Relaxed surfaces of K2AgGaH6 (Fm-3m)

Miller indices refer to the conventional cell with roughly a = 8.0 Å. A slab's termination, or an adsorbate's site, needn't be the most stable one. Unless it was free, the lattice is the bulk crystal's, which may come from another functional.

A (210) slab (6 Ag, 6 Ga, 36 H and 12 K atoms), relaxed in r2SCAN+rVV10 with the first 24 atoms held:
60
Lattice="7.7812 0 0 -3.8906 8.6996 0 0 0 25.9996" pbc="T T F"
H 0 1.623 11.202
H 3.891 1.856 11.318
K -1.945 6.09 11.26
K 1.945 6.09 11.26
H 3.891 7.888 12.013
Ag 0 3.48 12.13
H 2.076 3.48 12.13
Ga 3.891 3.48 12.13
H 5.706 3.48 12.13
H 0 7.771 12.246
H 3.891 5.103 12.942
K 1.945 0.87 13
K 5.836 0.87 13
H 0 5.336 13.058
H 3.891 2.668 13.753
H -1.815 6.96 13.87
Ga 0 6.96 13.87
H 1.815 6.96 13.87
Ag 3.891 6.96 13.87
H 0 2.552 13.986
K -1.945 4.35 14.74
K 1.945 4.35 14.74
H 0 8.583 14.681
H 0 0.117 14.798
H 4.05 3.812 7.73
K 2.076 7.816 7.699
H -0.142 3.655 7.792
H -1.022 6.092 8.441
H 1.557 5.421 8.578
Ga 0.03 4.962 8.654
Ag 3.945 5.225 8.662
H -0.033 0.775 8.789
H 3.986 0.375 8.859
K 2.079 2.424 9.16
K 5.746 2.505 9.431
H 3.897 6.807 9.377
H -0.073 4.42 10.226
Ga 0.033 0.112 10.359
H -2.203 8.61 10.41
H 2.261 8.552 10.384
H 3.902 4.248 10.583
Ag -0.008 8.695 10.556
Ag 3.898 1.744 15.444
H -0.012 6.191 15.417
Ga -0.033 1.628 15.64
H 6.094 1.829 15.589
H 1.63 1.887 15.616
H 3.964 6.02 15.773
H -0.007 3.633 16.623
K -1.856 7.934 16.569
K 1.812 8.016 16.839
H 3.796 1.365 17.14
H 0.033 0.964 17.211
Ag -0.054 5.214 17.338
Ga 3.861 5.478 17.345
H 2.334 5.018 17.422
H 4.912 4.348 17.558
H 4.033 6.784 18.207
K 1.814 2.623 18.3
H -0.159 6.627 18.27

A (211) slab (7 Ag, 7 Ga, 42 H and 14 K atoms), relaxed in r2SCAN+rVV10 with the first 26 atoms held:
70
Lattice="5.5021 0 0 0 13.4774 0 0 0 26.6783" pbc="T T F"
H 0 12.43 11.698
Ag 2.751 2.246 11.804
K 2.751 5.616 11.804
Ga 2.751 8.985 11.804
K 2.751 12.354 11.804
H 0 5.54 11.91
H 1.468 10.033 12.545
H 4.034 10.033 12.545
H 1.283 3.445 12.651
H 4.219 3.445 12.651
H 2.751 7.937 13.286
K 0 1.123 13.392
Ga 0 4.492 13.392
K 0 7.862 13.392
Ag 0 11.231 13.392
H 2.751 1.048 13.499
H 1.283 5.54 14.133
H 4.219 5.54 14.133
H 1.468 12.43 14.24
H 4.034 12.43 14.24
H 0 3.445 14.874
Ga 2.751 0 14.981
K 2.751 3.369 14.981
Ag 2.751 6.739 14.981
K 2.751 10.108 14.981
H 0 10.033 15.087
H 4.006 3.139 7.665
H 1.57 4.118 7.672
H 1.946 10.272 7.679
K 2.735 0.844 8.284
Ga 2.945 4.062 8.405
K 2.598 7.753 8.376
Ag 2.878 11.207 8.723
H 5.501 0.979 8.823
H 3.66 5.397 8.838
H 5.329 7.698 8.843
H 4.093 12.288 9.417
H 1.238 12.442 9.591
H 1.117 5.714 9.711
H 2.734 3.279 9.852
K 0.029 3.346 10.05
K 0.093 10.108 10.054
Ga 0.089 0.049 10.196
Ag 5.464 6.77 10.332
H 2.892 9.889 10.362
H 4.238 0.995 10.947
H 1.33 1.1 10.979
H 4.195 7.756 11.065
H 1.605 7.918 11.132
H 1.475 1.069 15.731
H 4.034 1.068 15.726
H 4.163 7.846 15.931
H 1.332 7.862 15.919
Ag 0 2.154 16.377
K 0 12.344 16.548
Ga 5.5 8.883 16.668
H 2.756 12.636 16.752
K 0 5.483 16.913
H 4.247 10.064 17.447
H 2.75 4.272 17.478
H 1.251 10.069 17.466
Ag 2.748 11.103 17.722
H 0.002 2.426 18.068
H 0.002 7.968 18.058
K 2.752 1.483 18.28
K 2.75 7.946 18.472
Ga 2.751 4.747 19.024
H 1.47 5.664 19.195
H 4.032 5.663 19.195
H 2.75 3.496 19.961
